Relaxed surfaces of GaTaW8S12Se6 (P63/mmc)

Miller indices refer to the conventional cell with roughly a = 9.7 Å, c = 14.2 Å. A slab's termination, or an adsorbate's site, needn't be the most stable one. Unless it was free, the lattice is the bulk crystal's, which may come from another functional.

A (10-12) slab (4 Ga, 48 S, 24 Se, 4 Ta and 32 W atoms), relaxed in r2SCAN+rVV10 with the first 38 atoms held:
112
Lattice="9.6926 0 0 0 21.9447 0 0 0 25.297" pbc="T T F"
Ga 0 4.551 10.859
Ga 4.846 15.523 10.859
S 1.604 18.229 11.166
S 4.846 18.248 11.152
S 8.088 18.229 11.166
Se 4.846 6.434 11.687
S 0 0.413 11.756
S 1.642 6.551 11.762
S 8.051 6.551 11.762
W 1.578 8.973 11.754
W 4.846 8.967 11.76
W 8.115 8.973 11.754
W 0 19.939 11.76
W 3.205 19.917 11.778
W 6.488 19.917 11.778
Se 3.209 0.498 11.857
Se 6.483 0.498 11.857
S 0 10.691 12.341
Se 3.209 10.776 12.441
Se 6.483 10.776 12.441
Se 0 16.018 12.856
S 3.204 16.072 12.983
S 6.488 16.072 12.983
W 1.627 17.826 13.538
W 8.066 17.826 13.538
S 1.604 20.232 13.546
S 4.846 20.25 13.529
S 8.088 20.232 13.546
S 0 4.375 13.594
S 3.242 4.393 13.577
S 6.451 4.393 13.577
Ta 0 6.826 13.562
W 3.22 6.798 13.585
W 6.473 6.798 13.585
Ta 4.846 17.798 13.562
S 1.642 8.552 14.14
S 8.051 8.552 14.14
Se 4.846 8.607 14.267
Se 0 14.424 6.737
S 3.079 3.922 7.014
S 6.613 3.922 7.014
Se 4.846 0.538 7.36
S 1.603 0.749 7.582
S 8.09 0.749 7.582
S 3.062 14.635 7.935
S 6.63 14.635 7.935
S 1.59 10.775 8.117
S 8.103 10.775 8.117
S 4.846 10.887 8.089
S 0 4.711 8.174
W 3.351 2.273 8.31
W 6.342 2.273 8.31
W 1.279 13.034 8.295
W 8.414 13.034 8.295
Ta 4.846 13.247 8.296
Ta 0 2.451 8.375
Se 3.207 20.29 9.268
Se 6.486 20.29 9.268
S 0 20.385 9.369
Se 3.216 8.608 9.853
Se 6.477 8.608 9.853
W 3.212 11.123 9.938
W 6.48 11.123 9.938
W 1.589 0.14 9.977
W 4.846 0.139 9.979
W 8.104 0.14 9.977
S 0 8.638 9.972
W 0 11.043 9.984
S 1.679 2.578 10.089
S 8.013 2.578 10.089
Se 4.846 2.793 10.215
S 1.569 12.844 10.579
S 4.846 12.816 10.588
S 8.123 12.844 10.579
Se 1.636 13.751 14.598
Se 8.056 13.751 14.598
S 4.846 13.885 14.642
Se 1.61 2.087 15.104
Se 8.082 2.087 15.104
W 1.641 4.687 15.341
W 8.052 4.687 15.341
W 0 15.615 15.348
W 3.261 15.629 15.337
W 6.432 15.629 15.337
S 4.846 2.1 15.379
W 4.846 4.629 15.363
Se 0 18.146 15.448
S 3.216 18.065 15.367
S 6.476 18.065 15.367
S 0 6.371 15.983
S 3.263 6.35 15.96
S 6.43 6.35 15.96
Ga 0 9.123 16.191
Ga 4.846 21.429 16.54
W 4.846 13.608 16.899
W 3.094 2.5 17.018
W 6.599 2.5 17.018
W 0 2.616 16.968
W 1.99 13.528 16.961
W 7.703 13.528 16.961
S 4.846 15.89 17.191
Se 1.64 15.898 17.324
Se 8.053 15.898 17.324
S 0 12.606 17.721
S 4.846 4.013 17.75
Se 1.638 4.284 17.915
Se 8.055 4.284 17.915
S 3.336 12.001 17.905
S 6.357 12.001 17.905
S 3.19 0.651 18.164
S 6.503 0.651 18.164
Se 0 0.838 18.355

A (10-12) slab (4 Ga, 48 S, 24 Se, 4 Ta and 32 W atoms), relaxed in r2SCAN+rVV10 with the first 38 atoms held:
112
Lattice="9.6926 0 0 0 21.9447 0 0 0 25.297" pbc="T T F"
Ga 0 4.551 10.859
Ga 4.846 15.523 10.859
S 1.604 18.229 11.166
S 4.846 18.248 11.152
S 8.088 18.229 11.166
Se 4.846 6.434 11.687
S 0 0.413 11.756
S 1.642 6.551 11.762
S 8.051 6.551 11.762
W 1.578 8.973 11.754
W 4.846 8.967 11.76
W 8.115 8.973 11.754
W 0 19.939 11.76
W 3.205 19.917 11.778
W 6.488 19.917 11.778
Se 3.209 0.498 11.857
Se 6.483 0.498 11.857
S 0 10.691 12.341
Se 3.209 10.776 12.441
Se 6.483 10.776 12.441
Se 0 16.018 12.856
S 3.204 16.072 12.983
S 6.488 16.072 12.983
W 1.627 17.826 13.538
W 8.066 17.826 13.538
S 1.604 20.232 13.546
S 4.846 20.25 13.529
S 8.088 20.232 13.546
S 0 4.375 13.594
S 3.242 4.393 13.577
S 6.451 4.393 13.577
Ta 0 6.826 13.562
W 3.22 6.798 13.585
W 6.473 6.798 13.585
Ta 4.846 17.798 13.562
S 1.642 8.552 14.14
S 8.051 8.552 14.14
Se 4.846 8.607 14.267
Se 0 14.391 6.713
S 3.079 3.924 7.015
S 6.614 3.924 7.015
Se 4.846 0.539 7.359
S 1.603 0.75 7.581
S 8.09 0.75 7.581
S 3.059 14.628 7.925
S 6.634 14.628 7.925
S 1.591 10.768 8.117
S 8.101 10.768 8.117
S 4.846 10.885 8.088
S 0 4.711 8.172
W 3.352 2.273 8.31
W 6.341 2.273 8.31
W 1.282 13.027 8.291
W 8.411 13.027 8.291
Ta 4.846 13.244 8.294
Ta 0 2.451 8.374
Se 3.207 20.291 9.268
Se 6.486 20.291 9.268
S 0 20.386 9.369
Se 3.216 8.606 9.854
Se 6.476 8.606 9.854
W 3.213 11.121 9.937
W 6.48 11.121 9.937
W 1.589 0.141 9.976
W 4.846 0.14 9.978
W 8.104 0.141 9.976
S 0 8.636 9.973
W 0 11.041 9.983
S 1.679 2.579 10.089
S 8.014 2.579 10.089
Se 4.846 2.794 10.216
S 1.569 12.841 10.576
S 4.846 12.815 10.586
S 8.124 12.841 10.576
Se 1.637 13.746 14.604
Se 8.055 13.746 14.604
S 4.846 13.889 14.646
Se 1.607 2.085 15.099
Se 8.086 2.085 15.099
W 1.645 4.684 15.341
W 8.048 4.684 15.341
W 0 15.614 15.346
W 3.256 15.633 15.338
W 6.436 15.633 15.338
S 4.846 2.097 15.376
W 4.846 4.632 15.359
Se 0 18.146 15.448
S 3.216 18.068 15.367
S 6.477 18.068 15.367
S 3.262 6.349 15.961
S 6.43 6.349 15.961
S 0 6.366 15.982
Ga 0 9.115 16.196
Ga 4.846 21.452 16.543
W 4.846 13.613 16.907
W 3.089 2.503 17.01
W 6.603 2.503 17.01
W 0 2.607 16.966
W 2.004 13.537 16.971
W 7.689 13.537 16.971
S 4.846 15.896 17.184
Se 1.638 15.903 17.328
Se 8.054 15.903 17.328
S 4.846 4.006 17.746
S 0 12.614 17.719
Se 1.634 4.279 17.915
Se 8.059 4.279 17.915
S 3.331 12.046 17.988
S 6.362 12.046 17.988
S 3.17 0.658 18.16
S 6.523 0.658 18.16
Se 0 0.819 18.351

A (11-22) slab (6 Ga, 72 S, 36 Se, 6 Ta and 48 W atoms), relaxed in r2SCAN+rVV10 with the first 56 atoms held:
168
Lattice="16.7882 0 0 0 17.1369 0 0 0 26.5511" pbc="T T F"
Se 12.137 8.276 11.447
Se 13.045 16.845 11.447
S 0.948 8.388 11.517
S 6.522 8.366 11.548
S 1.872 16.934 11.548
S 7.446 16.957 11.517
Ga 0 5.827 11.752
Ga 8.394 14.396 11.752
S 10.266 3.289 11.957
S 15.84 3.267 11.987
S 9.342 11.835 11.987
S 14.916 11.857 11.957
Se 4.651 3.379 12.058
Se 3.743 11.947 12.058
W 0.037 1.093 12.409
W 5.588 1.065 12.449
W 11.164 1.101 12.397
W 2.807 9.634 12.449
W 8.357 9.661 12.409
W 14.018 9.67 12.397
Se 9.302 7.35 12.797
Se 15.88 15.919 12.797
S 3.743 7.458 12.871
S 14.892 7.459 12.872
S 4.651 16.027 12.871
S 10.29 16.028 12.872
S 1.872 2.363 13.307
S 7.446 2.383 13.275
S 6.522 10.931 13.307
S 0.948 10.951 13.275
Se 13.045 2.489 13.355
Se 12.137 11.058 13.355
W 2.798 0.173 13.751
Ta 8.394 0.173 13.751
W 13.99 0.173 13.751
Ta 0 8.741 13.751
W 5.596 8.741 13.751
W 11.192 8.741 13.751
Se 12.137 6.424 14.147
Se 13.045 14.993 14.147
S 0.948 6.531 14.226
S 6.522 6.551 14.194
S 1.872 15.119 14.194
S 7.446 15.099 14.226
S 4.651 1.455 14.63
S 10.29 1.454 14.63
S 3.743 10.024 14.63
S 14.892 10.023 14.63
Se 15.88 1.564 14.705
Se 9.302 10.132 14.705
W 2.807 7.849 15.052
W 8.357 7.821 15.092
W 14.018 7.813 15.104
W 0.037 16.389 15.092
W 5.588 16.417 15.052
W 11.164 16.381 15.104
S 7.58 5.02 7.031
S 0.814 13.589 7.031
S 1.669 4.785 7.091
Se 12.829 5.031 7.117
S 6.725 13.353 7.091
Se 12.354 13.6 7.117
Se 4.644 2.49 7.373
Se 3.75 11.059 7.373
S 10.274 2.575 7.543
S 15.749 2.567 7.471
S 9.434 11.135 7.471
S 14.909 11.144 7.543
Ga 16.495 0.14 7.702
Ga 8.687 8.709 7.702
W 2.97 3.82 8.47
W 8.687 3.918 8.481
W 5.424 12.389 8.47
W 16.496 12.486 8.481
W 14.108 3.891 8.589
W 11.074 12.459 8.589
Se 7.471 1.647 8.756
Se 0.923 10.215 8.756
S 1.868 1.645 8.851
S 13.041 1.717 8.862
S 6.526 10.213 8.851
S 12.141 10.286 8.862
S 15.835 5.213 9.286
Se 4.622 5.331 9.339
S 9.347 13.781 9.286
Se 3.772 13.899 9.339
S 10.271 5.225 9.426
S 14.911 13.794 9.426
Ta 16.75 2.9 9.734
Ta 8.432 11.468 9.734
W 5.557 2.92 9.762
W 11.177 2.927 9.78
W 2.837 11.488 9.762
W 14.005 11.495 9.78
Se 4.658 0.597 10.145
Se 3.736 9.166 10.145
S 10.262 0.741 10.2
S 15.831 0.697 10.234
S 9.351 9.265 10.234
S 14.92 9.31 10.2
S 1.856 4.172 10.605
S 6.538 12.74 10.605
S 13.022 4.207 10.673
Se 7.436 4.328 10.679
S 12.161 12.776 10.673
Se 0.958 12.897 10.679
W 2.777 1.974 11.109
W 8.439 2.008 11.099
W 13.986 2.019 11.067
W 5.617 10.543 11.109
W 11.196 10.588 11.067
W 16.744 10.576 11.099
Se 3.762 5.472 15.391
Se 4.632 14.041 15.391
S 9.321 5.582 15.462
S 14.962 5.585 15.457
S 10.22 14.153 15.457
S 15.861 14.151 15.462
S 1.872 0.545 15.954
S 7.456 0.541 15.978
S 0.938 9.109 15.978
S 6.522 9.114 15.954
Se 13.057 0.623 16.073
Se 12.125 9.192 16.073
W 5.624 6.928 16.357
W 11.185 6.883 16.389
W 16.769 6.923 16.369
W 2.77 15.496 16.357
W 8.413 15.492 16.369
W 13.998 15.451 16.389
Se 0.944 4.479 16.8
S 6.504 4.599 16.849
S 12.171 4.64 16.791
Se 7.451 13.048 16.8
S 1.89 13.167 16.849
S 13.011 13.208 16.791
Ga 9.944 2.987 17.241
Ga 15.238 11.555 17.241
S 9.323 8.174 17.33
S 14.938 8.18 17.325
S 10.244 16.748 17.325
S 15.859 16.743 17.33
Se 3.754 8.317 17.399
Se 4.64 16.886 17.399
W 14.229 5.97 17.634
W 10.953 14.538 17.634
Ta 8.556 5.949 17.696
W 3.066 5.973 17.686
W 5.328 14.542 17.686
Ta 16.626 14.517 17.696
W 10.845 5.195 18.683
W 5.22 5.285 18.652
W 16.358 5.252 18.662
S 12.132 7.129 18.671
S 6.505 7.209 18.699
W 8.824 13.82 18.662
W 14.337 13.763 18.683
W 3.174 13.854 18.652
S 13.051 15.698 18.671
S 1.889 15.778 18.699
Se 0.929 7.281 18.813
Se 7.465 15.85 18.813
S 14.464 4.525 19.598
S 10.718 13.093 19.598
Se 3.292 4.477 19.776
S 8.958 4.67 19.799
Se 5.102 13.046 19.776
S 16.225 13.239 19.799

A (10-12) slab (4 Ga, 48 S, 24 Se, 4 Ta and 32 W atoms), relaxed in r2SCAN+rVV10 with the first 38 atoms held:
112
Lattice="9.6926 0 0 0 21.9447 0 0 0 25.7117" pbc="T T F"
Se 1.637 13.849 11.273
Se 8.056 13.849 11.273
S 4.846 13.933 11.374
Se 1.637 2.182 11.858
Se 8.056 2.182 11.858
W 1.642 4.707 11.937
W 8.051 4.707 11.937
S 4.846 2.267 11.958
W 4.846 4.685 11.955
W 0 15.658 11.955
W 3.268 15.651 11.96
W 6.424 15.651 11.96
S 3.204 18.074 11.952
S 6.488 18.074 11.952
Se 0 18.19 12.028
S 3.242 6.396 12.548
S 6.451 6.396 12.548
S 0 6.376 12.563
Ga 0 9.101 12.856
Ga 4.846 20.074 12.856
S 0 11.827 13.149
S 3.242 11.807 13.164
S 6.451 11.807 13.164
Se 0 0.013 13.684
S 3.204 0.129 13.759
S 6.488 0.129 13.759
W 0 2.545 13.757
W 3.268 2.551 13.751
W 6.424 2.551 13.751
W 1.642 13.496 13.775
W 4.846 13.517 13.757
W 8.051 13.496 13.775
S 4.846 15.936 13.753
Se 1.637 16.021 13.854
Se 8.056 16.021 13.854
S 4.846 4.27 14.338
Se 1.637 4.354 14.438
Se 8.056 4.354 14.438
S 0 10.118 7.039
Se 3.134 21.788 7.099
Se 6.559 21.788 7.099
S 0 21.513 7.28
Ga 0 4.439 7.584
S 1.612 18.241 7.72
S 8.081 18.241 7.72
S 4.846 18.547 7.694
Se 3.084 10.5 8.086
Se 6.609 10.5 8.086
Se 4.846 6.618 8.177
S 1.657 6.471 8.278
S 8.036 6.471 8.278
W 1.235 8.736 8.439
W 8.457 8.736 8.439
W 4.846 9.042 8.55
W 3 19.97 8.463
W 6.693 19.97 8.463
W 0 19.814 8.585
Se 0 15.999 9.447
S 3.247 16.106 9.562
S 6.445 16.106 9.562
S 4.846 20.396 10.039
Ta 4.846 17.852 10.129
S 0 4.297 10.198
S 3.255 4.411 10.161
S 6.438 4.411 10.161
Ta 0 6.737 10.162
W 3.227 6.813 10.17
W 6.466 6.813 10.17
W 1.616 17.804 10.158
W 8.076 17.804 10.158
S 1.609 20.297 10.307
S 8.084 20.297 10.307
S 1.613 8.569 10.726
S 8.08 8.569 10.726
Se 4.846 8.695 10.917
Se 4.846 9.496 14.837
S 1.694 9.622 14.973
S 7.998 9.622 14.973
S 1.608 19.859 15.421
S 8.085 19.859 15.421
W 3.25 11.434 15.531
W 6.443 11.434 15.531
S 0 13.808 15.542
S 3.243 13.834 15.536
S 6.45 13.834 15.536
Ta 4.846 0.344 15.584
W 1.617 0.401 15.56
W 8.075 0.401 15.56
Ta 0 11.38 15.57
S 4.846 19.767 15.703
S 3.226 2.108 16.152
S 6.467 2.108 16.152
Se 0 2.207 16.264
W 0 20.354 17.143
W 4.846 9.44 17.241
W 2.036 9.438 17.254
W 7.657 9.438 17.254
W 2.993 20.185 17.27
W 6.7 20.185 17.27
S 1.666 11.698 17.408
S 8.027 11.698 17.408
Se 4.846 11.821 17.526
S 0 8.607 17.889
S 4.846 21.618 18.044
S 1.605 21.927 18
S 8.087 21.927 18
Ga 4.846 2.315 18.282
S 0 18.673 18.465
Se 3.28 8.077 18.739
Se 6.413 8.077 18.739
Se 3.228 18.395 18.65
Se 6.464 18.395 18.65

A (10-12) slab (4 Ga, 48 S, 24 Se, 4 Ta and 32 W atoms), relaxed in r2SCAN+rVV10 with the first 38 atoms held:
112
Lattice="9.6926 0 0 0 21.9447 0 0 0 25.7117" pbc="T T F"
Se 1.637 13.849 11.273
Se 8.056 13.849 11.273
S 4.846 13.933 11.374
Se 1.637 2.182 11.858
Se 8.056 2.182 11.858
W 1.642 4.707 11.937
W 8.051 4.707 11.937
S 4.846 2.267 11.958
W 4.846 4.685 11.955
W 0 15.658 11.955
W 3.268 15.651 11.96
W 6.424 15.651 11.96
S 3.204 18.074 11.952
S 6.488 18.074 11.952
Se 0 18.19 12.028
S 3.242 6.396 12.548
S 6.451 6.396 12.548
S 0 6.376 12.563
Ga 0 9.101 12.856
Ga 4.846 20.074 12.856
S 0 11.827 13.149
S 3.242 11.807 13.164
S 6.451 11.807 13.164
Se 0 0.013 13.684
S 3.204 0.129 13.759
S 6.488 0.129 13.759
W 0 2.545 13.757
W 3.268 2.551 13.751
W 6.424 2.551 13.751
W 1.642 13.496 13.775
W 4.846 13.517 13.757
W 8.051 13.496 13.775
S 4.846 15.936 13.753
Se 1.637 16.021 13.854
Se 8.056 16.021 13.854
S 4.846 4.27 14.338
Se 1.637 4.354 14.438
Se 8.056 4.354 14.438
S 0 10.125 7.046
Se 3.129 21.785 7.097
Se 6.564 21.785 7.097
S 0 21.509 7.278
Ga 0 4.455 7.58
S 1.613 18.24 7.72
S 8.08 18.24 7.72
S 4.846 18.544 7.694
Se 3.086 10.506 8.098
Se 6.606 10.506 8.098
Se 4.846 6.619 8.179
S 1.658 6.477 8.279
S 8.035 6.477 8.279
W 1.238 8.744 8.442
W 8.455 8.744 8.442
W 3.001 19.968 8.463
W 6.692 19.968 8.463
W 4.846 9.041 8.556
W 0 19.813 8.586
Se 0 16 9.448
S 3.247 16.106 9.562
S 6.445 16.106 9.562
S 4.846 20.396 10.04
Ta 4.846 17.852 10.13
S 0 4.299 10.197
S 3.254 4.411 10.161
S 6.438 4.411 10.161
Ta 0 6.74 10.162
W 3.227 6.813 10.171
W 6.465 6.813 10.171
W 1.617 17.804 10.158
W 8.076 17.804 10.158
S 1.61 20.299 10.306
S 8.083 20.299 10.306
S 1.614 8.57 10.729
S 8.079 8.57 10.729
Se 4.846 8.695 10.922
Se 4.846 9.503 14.838
S 1.689 9.62 14.975
S 8.003 9.62 14.975
S 1.607 19.856 15.425
S 8.086 19.856 15.425
W 3.248 11.434 15.534
W 6.444 11.434 15.534
S 0 13.81 15.541
S 3.242 13.833 15.537
S 6.451 13.833 15.537
Ta 4.846 0.347 15.582
W 1.618 0.399 15.561
W 8.075 0.399 15.561
Ta 0 11.386 15.578
S 4.846 19.769 15.7
S 3.225 2.108 16.151
S 6.468 2.108 16.151
Se 0 2.205 16.263
W 0 20.35 17.148
W 2.025 9.436 17.246
W 4.846 9.437 17.239
W 7.668 9.436 17.246
W 2.995 20.191 17.267
W 6.697 20.191 17.267
S 1.667 11.697 17.417
S 8.026 11.697 17.417
Se 4.846 11.823 17.533
S 0 8.579 17.926
S 4.846 21.626 18.044
S 1.604 21.925 18.002
S 8.088 21.925 18.002
Ga 4.846 2.325 18.281
S 0 18.669 18.472
Se 3.279 7.961 18.617
Se 6.413 7.961 18.617
Se 3.194 18.402 18.649
Se 6.498 18.402 18.649

A (31-41) slab (10 Ga, 120 S, 60 Se, 10 Ta and 80 W atoms), relaxed in r2SCAN+rVV10 with the first 106 atoms held:
280
Lattice="17.1369 0 0 -2.0506 29.2088 0 0 0 26.0464" pbc="T T F"
S 8.366 0.682 10.918
Ta 6 7.158 10.907
Se 1.868 10.333 10.912
W -0.375 16.867 10.89
Se 12.597 20.097 10.881
W 10.36 26.618 10.874
S 0.525 5.196 11.308
W 13.648 8.453 11.257
S 11.276 14.927 11.284
W 7.274 18.141 11.31
S 4.887 24.649 11.299
W 0.863 27.906 11.29
S 10.931 2.367 11.424
Se 15.379 21.925 11.429
Se 13.178 5.983 11.502
Ga 8.914 9.072 11.481
Se 4.65 12.16 11.46
S 6.896 15.777 11.539
Se 0.398 25.428 11.533
W 10.554 0.002 11.652
S 6.551 3.217 11.678
W 4.179 9.69 11.705
S 0.165 12.947 11.654
W 14.914 19.446 11.673
S 10.89 22.703 11.663
S 9.461 17.462 12.044
W 1.065 1.277 12.072
Se 15.959 7.811 12.05
Ta 11.827 10.986 12.055
W 5.417 20.735 12.089
Se 3.18 27.255 12.081
S 9.116 4.902 12.184
S 2.728 14.631 12.159
S 13.455 24.388 12.168
S 11.475 8.574 12.322
S 5.064 18.345 12.284
Se -1.454 28.014 12.309
W 8.741 2.526 12.438
S 15.444 15.542 12.432
W 13.065 22.03 12.439
Se 8.967 25.167 12.402
S 4.718 5.771 12.47
W 2.339 12.26 12.476
Ga 14.741 12.9 12.63
W 16.417 3.77 12.82
S 14.038 10.258 12.827
W 10.006 13.54 12.783
S 7.627 20.029 12.789
W 3.604 23.274 12.821
Se 3.379 0.633 12.857
S 0.871 17.226 12.938
S 7.282 7.455 12.976
Se 11.748 26.995 12.951
S 16.027 1.411 13.091
S 9.617 11.169 13.1
S 3.229 20.898 13.075
W 6.928 5.065 13.171
S 2.884 8.338 13.215
Ta 0.518 14.814 13.204
Se 13.523 17.989 13.209
W 11.28 24.523 13.187
Se 7.115 27.753 13.178
S 1.455 3.097 13.597
W 14.568 6.354 13.587
S 12.18 12.853 13.605
W 8.166 16.11 13.554
S 5.794 22.583 13.581
W 1.792 25.798 13.608
Se 11.947 0.372 13.727
S 5.449 10.023 13.721
Se 14.104 3.875 13.83
Se 7.695 13.639 13.799
Ga 3.432 16.728 13.778
Se -0.832 19.817 13.757
S 1.414 23.433 13.836
W 5.072 7.659 13.949
S 7.458 1.151 13.96
S 1.069 10.873 13.976
W 15.834 17.347 14.002
S 11.82 20.604 13.951
W 9.432 27.102 13.97
Se 10.477 15.467 14.347
S 3.979 25.118 14.341
Se -0.252 5.703 14.378
W 12.72 8.933 14.37
Ta 6.345 18.642 14.353
W -0.065 28.391 14.386
S 10.024 2.836 14.466
S 3.634 12.558 14.481
S 14.383 22.287 14.456
Se 12.252 6.462 14.606
S 5.992 16.231 14.619
S -0.419 26.001 14.581
W 9.634 0.478 14.736
Se 5.535 3.614 14.699
W 3.259 10.182 14.735
S 9.962 23.198 14.73
S -0.764 13.427 14.768
W 13.994 19.917 14.773
Ga 9.259 20.556 14.927
W 0.173 1.722 15.118
W 10.935 11.426 15.118
S 8.556 17.914 15.124
W 4.524 21.196 15.08
S 2.145 27.685 15.086
Se 15.033 8.289 15.154
S 0.554 5.895 6.014
Se 9.538 16.998 6.18
S 5.958 8.325 6.447
S 10.312 27.801 6.433
S -0.405 18.282 6.522
Se 13.795 9.764 6.818
Se 7.291 19.625 6.809
S 1.663 1.309 6.99
Se 10.773 13.093 7.234
Se 3.193 10.122 7.528
S 3.66 22.965 7.501
Ga 5.931 27.388 7.515
S 16.13 3.074 7.6
S 9.273 0.038 7.692
W 16.319 5.341 7.658
Se 5.138 11.416 7.841
W 9.828 15.226 7.838
Ta 4.208 25.243 7.836
S 13.76 19.686 7.861
Ga 2.059 5.473 8
W 6.587 6.98 8.121
W 0.224 16.831 8.109
W 11.006 26.448 8.083
S 11.676 1.754 8.167
S 1.779 25.5 8.243
W 8.25 17.691 8.307
S -0.997 21.253 8.333
S 14.111 5.734 8.387
Se 7.495 2.754 8.476
W 14.489 8.102 8.537
Se 0.967 12.48 8.516
S 7.685 15.308 8.564
S 11.819 22.234 8.628
S 6.252 24.547 8.56
W 5.222 8.895 8.721
W -1.222 18.821 8.721
Ta 9.468 28.482 8.65
Se 4.631 0.976 8.846
Ga 14.156 1.635 8.836
W 2.12 0.786 9.004
S -0.376 7.27 8.998
Se 3.678 14.279 9.041
W 6.555 20.044 9.047
W 1.883 27.885 8.979
W 12.925 10.316 9.064
S 14.354 23.9 9.121
Se -0.548 27.573 9.09
Se 10.174 4.466 9.159
S 10.448 16.992 9.178
Se 5.877 17.693 9.225
S 5.605 5.25 9.307
S 12.265 8.087 9.338
S -0.774 15.083 9.268
S 9.975 24.776 9.278
W 9.686 1.985 9.41
W 3.176 11.858 9.437
W 14.017 21.509 9.36
S 4.174 27.189 9.352
Ta 0.106 3.418 9.736
S 8.256 6.98 9.749
W 10.789 13.243 9.736
W 4.614 22.947 9.681
S 10.642 10.746 9.826
S 1.817 16.792 9.796
Se 4.162 20.439 9.824
S 12.575 26.494 9.775
Se 8.831 19.579 9.86
S 16.976 1 9.978
S 15.061 9.912 9.95
W 7.87 4.552 10.142
S 3.732 7.811 10.14
W 1.428 14.376 10.118
Se 14.402 17.477 10.097
W 12.225 24.015 10.103
S 8.109 27.272 10.176
S 13.058 12.409 10.318
S 2.349 2.705 10.481
W 15.471 5.877 10.498
Se 6.87 22.126 10.485
W 2.771 25.401 10.478
S 6.388 9.602 10.605
W 9.071 15.598 10.573
S 10.728 29.017 10.629
Se 0.145 19.372 10.672
S 2.417 23.025 10.681
S 15.085 3.498 10.791
S 8.706 13.194 10.759
Se 8.408 5.423 15.244
S 12.505 24.817 15.248
S 10.49 9.059 15.336
S 1.745 15.096 15.326
S 4.068 18.83 15.347
S 14.821 28.545 15.338
W 7.838 2.934 15.47
W 1.48 12.636 15.524
S 14.466 16.001 15.49
Ta 12.197 22.409 15.547
Se 8.02 25.665 15.598
Se 3.742 6.191 15.658
W 2.669 23.788 15.832
S 2.401 1.085 15.868
S 13.148 10.802 15.869
S 6.72 20.568 15.881
W 15.439 4.308 15.975
W 9.039 14.056 15.955
S -0.039 17.713 16.032
S 6.166 28.183 16.028
Se 6.453 8.102 16.101
S 1.897 8.729 16.074
S 12.632 18.461 16.113
S 15.098 1.831 16.246
W 6.146 5.56 16.201
Se 2.199 21.249 16.25
Se 10.712 27.494 16.181
Se 8.6 11.484 16.272
W -0.534 15.414 16.306
Ga 15.39 24.651 16.34
W 10.342 24.975 16.401
S 4.672 10.619 16.619
S 10.903 0.878 16.749
W 13.641 6.836 16.664
W 7.17 16.676 16.696
S 15.406 20.27 16.674
Ta 0.821 26.343 16.679
S 0.566 3.545 16.758
Se 11.407 13.33 16.83
W 14.844 17.962 16.83
Se 4.99 23.079 16.81
S 6.424 1.323 16.861
S 13.297 4.461 16.94
W 4.072 8.363 16.913
W 8.304 27.782 16.936
Se 6.8 14.163 17.02
S 0.5 23.938 17.025
W 11.768 9.507 17.236
Se 0.13 11.106 17.198
W -1.077 29.067 17.222
W 5.354 19.25 17.266
S 11.027 20.877 17.281
S 15.82 6.121 17.429
Ga 3.321 27.964 17.376
Se 9.466 15.922 17.538
S 2.961 25.516 17.54
Ta 8.695 0.652 17.615
W 2.528 10.437 17.568
S 5.003 16.843 17.597
W 13.299 20.082 17.644
S 11.437 7.043 17.661
S 8.97 23.407 17.742
S 8.638 3.116 17.816
W 6.089 3.504 17.754
Se 2.841 12.923 17.762
S 13.515 22.508 17.79
S -1.366 26.556 17.76
W 16.726 1.776 17.9
W 0.321 13.613 17.92
Se 15.11 13.804 17.937
W 10.374 11.415 17.963
W 3.943 21.186 17.979
S 7.542 18.517 18.107
W 11.162 23.212 18.144
S 13.963 8.699 18.176
S 11.859 25.326 18.325
S 1.113 28.185 18.273
Se 6.79 5.725 18.537
Se 0.936 15.791 18.569
Se 4.099 3.166 18.807
S 14.098 18.408 19.045
S 3.319 8.831 19.077
S 7.466 28.101 19.071
S 10.975 10 19.571
Se 0.179 0.315 19.653
Se 4.56 19.709 19.694
Ga 12.45 7.648 19.833
